Relaxed structures: Im-3m Nb(110) on I23 Bi12SiO20(110)

9 cells of Nb(110) on 1 of Bi12SiO20(110), with [1-11] along [1-1-1]; the film is strained by +1.9% and +1.9% in the plane and −2.9% along its normal. The learned potential PET-MAD placed the film on the substrate, for up to three pairs of terminations. DFT then relaxed up to 6 Å on each side of the interface, with the rest of the substrate held and the rest of the film rigid, and the same atoms of each slab alone.

The interface (Bi36Nb45O60Si3), relaxed in r2SCAN+rVV10:
144
Lattice="8.7209 0 0 -2.907 8.2222 0 0 0 44.8" pbc="T T F"
Bi 3.47 3.193 6.606
O 1.594 1.888 6.9
O 2.06 4.567 7.205
O 1.916 7.924 7.289
O -1.049 3.575 7.424
Bi 2.667 0.115 7.757
Bi 6.585 5.397 7.802
O 4.858 4.258 7.951
O 3.645 1.928 8.396
Bi 0.708 3.273 8.412
Bi 2.714 6.467 8.527
O 5.262 7.287 8.665
Bi 5.87 1.79 8.891
O 0.634 5.914 9.048
O 1.657 0.064 9.817
O 8.099 1.466 9.927
O 6.916 5.017 9.887
Si 5.796 8.161 9.919
O 2.391 8.221 9.987
O 5.286 2.652 10.76
Bi -0.099 6.056 10.982
Bi 5.056 4.82 11.056
Bi 2.805 1.995 11.289
O 5.399 7.436 11.339
O 0.613 4.079 11.556
O 2.278 6.166 11.803
Bi 2.863 8.155 12.099
Bi -0.752 2.686 12.305
O 3.639 0.459 12.452
O 6.441 4.747 12.64
O 1.147 1.623 12.744
O 3.534 3.505 12.691
Bi -1.986 7.75 13.445
Bi 2.155 4.822 13.543
O 4.054 5.734 14.244
O 7.941 0.389 14.297
O -0.579 3.543 14.348
O 2.127 7.695 14.536
Bi 5.69 4.297 14.684
Bi 3.827 1.306 14.89
O 2.127 0.138 15.21
O 6.546 6.062 15.398
O 2.357 3.333 15.707
Bi 3.828 7.388 15.708
Bi -0.044 2.27 15.914
Bi -0.044 6.019 16.03
O 6.546 1.701 16.193
O 4.054 0.866 17.055
O -0.535 4.111 17.055
Si 2.907 4.111 17.055
O 4.557 4.111 17.055
O 2.357 5.667 17.055
O -0.579 6.739 17.916
Bi 5.69 1.965 18.079
Bi 2.155 0.715 18.195
O 2.357 3.333 18.402
Bi 5.69 6.071 18.401
O 3.534 8.193 18.711
O -0.579 2.051 18.899
Bi -0.044 4.044 19.219
Bi 2.155 6.797 19.425
O 6.546 4.57 19.573
O 3.534 0.635 19.761
O -2.28 7.616 19.812
O 4.054 5.734 19.865
Bi 3.828 3.639 20.566
Bi 7.969 0.711 20.664
O 1.147 1.623 21.365
O 2.127 4.5 21.418
O 2.328 7.654 21.469
O -0.78 3.584 21.657
Bi 2.783 0.186 21.804
Bi 6.734 5.417 22.01
O 3.594 2.036 22.439
O 5.039 4.242 22.395
O 5.502 7.342 22.776
Bi 0.882 3.153 22.852
Bi 2.553 6.328 23.049
Bi 5.682 1.947 23.13
O 0.419 5.986 23.136
O 4.782 0.098 23.99
O 8.121 1.42 24.011
O 1.793 0.255 24.067
Si -2.758 8.202 24.09
O 6.987 4.769 24.424
O 5.145 2.552 25.146
O 1.548 4.977 25.223
Bi -0.232 6.115 25.173
O 5.765 7.236 25.412
Bi 5.098 5.14 25.45
Bi 3.49 1.025 25.574
Bi 6.99 1.996 26.65
Bi 2.25 3.683 26.729
Bi 2.981 7.367 26.853
O 5.648 4.997 27.731
O -0.17 4.922 27.951
O -0.523 7.284 28.021
O 0.336 1.392 28.146
O 3.328 1.64 28.153
Nb 0.058 3.264 29.006
Nb 4.055 5.847 29.029
Nb -1.724 5.949 29.017
Nb 4.932 0.729 29.146
Nb 5.89 3.298 29.111
Nb 1.046 6.207 29.117
Nb 1.901 0.549 29.246
Nb 7.714 0.358 29.265
Nb 2.991 3.271 29.434
Nb 6.926 1.914 31.443
Nb -0.839 4.647 31.442
Nb 5.006 4.665 31.44
Nb 3.053 7.376 31.434
Nb 5.978 7.367 31.427
Nb 4.046 1.931 31.548
Nb 2.035 4.71 31.473
Nb 0.138 7.405 31.484
Nb 1.074 1.971 31.556
Nb 2.094 0.558 33.706
Nb 5 0.558 33.706
Nb 7.907 0.558 33.706
Nb 0.155 3.299 33.706
Nb 3.062 3.299 33.706
Nb 5.97 3.299 33.706
Nb -1.782 6.039 33.706
Nb 1.125 6.039 33.706
Nb 4.031 6.039 33.706
Nb 1.127 1.929 35.997
Nb 4.034 1.929 35.997
Nb 6.941 1.929 35.997
Nb -0.811 4.67 35.997
Nb 2.096 4.67 35.997
Nb 5.003 4.67 35.997
Nb 0.158 7.41 35.997
Nb 3.065 7.41 35.997
Nb 5.972 7.41 35.997
Nb 2.099 0.559 38.165
Nb 5.006 0.559 38.165
Nb 7.912 0.559 38.165
Nb 0.161 3.3 38.165
Nb 3.068 3.3 38.165
Nb 5.974 3.3 38.165
Nb -1.777 6.04 38.165
Nb 1.13 6.04 38.165
Nb 4.037 6.04 38.165

The strained slab of Im-3m Nb(110) alone (Nb45), relaxed in r2SCAN+rVV10:
45
Lattice="8.7209 0 0 -2.907 8.2222 0 0 0 22.4" pbc="T T F"
Nb 2.069 0.535 6.746
Nb 4.973 0.535 6.745
Nb 7.881 0.535 6.746
Nb 0.13 3.273 6.746
Nb 3.035 3.273 6.745
Nb 5.939 3.273 6.746
Nb -1.81 6.015 6.747
Nb 1.099 6.016 6.745
Nb 4.002 6.015 6.745
Nb 1.099 1.903 8.941
Nb 4.006 1.902 8.941
Nb 6.913 1.903 8.94
Nb -0.839 4.643 8.939
Nb 2.068 4.644 8.94
Nb 4.974 4.643 8.94
Nb 0.131 7.384 8.94
Nb 3.037 7.385 8.94
Nb 5.944 7.384 8.94
Nb 2.069 0.53 11.202
Nb 4.976 0.53 11.202
Nb 7.883 0.53 11.202
Nb 0.131 3.271 11.202
Nb 3.038 3.271 11.202
Nb 5.945 3.271 11.202
Nb -1.807 6.012 11.202
Nb 1.1 6.012 11.202
Nb 4.007 6.012 11.202
Nb 1.103 1.902 13.493
Nb 4.01 1.902 13.493
Nb 6.917 1.902 13.493
Nb -0.835 4.642 13.493
Nb 2.072 4.642 13.493
Nb 4.979 4.642 13.493
Nb 0.134 7.383 13.493
Nb 3.041 7.383 13.493
Nb 5.948 7.383 13.493
Nb 2.074 0.531 15.661
Nb 4.981 0.531 15.661
Nb 7.888 0.531 15.661
Nb 0.136 3.272 15.661
Nb 3.043 3.272 15.661
Nb 5.95 3.272 15.661
Nb -1.802 6.013 15.661
Nb 1.105 6.013 15.661
Nb 4.012 6.013 15.661
